Relaxed structures: P63/mmc Ti(10-11) on Fm-3m Ir(110)

4 cells of Ti(10-11) on 6 of Ir(110), with [11-2-3] along [1-10]; the film is strained by +2.6% and −1.9% in the plane and −0.5% along its normal. The learned potential PET-MAD placed the film on the substrate, for up to three pairs of terminations. DFT then relaxed up to 6 Å on each side of the interface, with the rest of the substrate held and the rest of the film rigid, and the same atoms of each slab alone.

The strained slab of P63/mmc Ti(10-11) alone (Ti48), relaxed in r2SCAN+rVV10:
48
Lattice="-5.4201 0 0 -2.71 -11.4978 0 0 0 25.6" pbc="T T F"
Ti -4.94 -9.832 7.167
Ti -5.617 -6.957 7.166
Ti -6.294 -4.083 7.166
Ti -1.552 -1.209 7.166
Ti -2.164 -8.9 7.57
Ti -2.841 -6.026 7.57
Ti -3.518 -3.151 7.571
Ti -4.196 -0.278 7.57
Ti -3.491 -10.982 9.257
Ti -4.169 -8.109 9.256
Ti -4.846 -5.234 9.257
Ti -5.523 -2.359 9.257
Ti -6.163 -10.041 9.675
Ti -6.84 -7.166 9.674
Ti -2.097 -4.292 9.674
Ti -2.775 -1.417 9.674
Ti -2.632 -9.111 11.501
Ti -3.309 -6.236 11.501
Ti -3.987 -3.362 11.5
Ti -4.664 -0.487 11.501
Ti -4.634 -11.136 11.886
Ti -5.312 -8.262 11.886
Ti -5.989 -5.387 11.886
Ti -1.247 -2.513 11.886
Ti -6.54 -10.19 13.706
Ti -1.797 -7.316 13.706
Ti -2.475 -4.441 13.706
Ti -3.152 -1.567 13.706
Ti -3.804 -9.352 14.1
Ti -4.481 -6.477 14.1
Ti -5.159 -3.603 14.1
Ti -0.416 -0.728 14.1
Ti -5.039 -11.287 15.899
Ti -5.717 -8.412 15.899
Ti -6.394 -5.538 15.899
Ti -1.652 -2.663 15.899
Ti -7.703 -10.418 16.347
Ti -2.961 -7.543 16.347
Ti -3.638 -4.669 16.347
Ti -4.316 -1.795 16.347
Ti -4.286 -9.53 17.966
Ti -4.964 -6.656 17.966
Ti -5.641 -3.781 17.966
Ti -0.898 -0.907 17.966
Ti -6.96 -8.708 18.372
Ti -2.218 -5.834 18.372
Ti -2.895 -2.959 18.372
Ti -3.573 -0.085 18.372
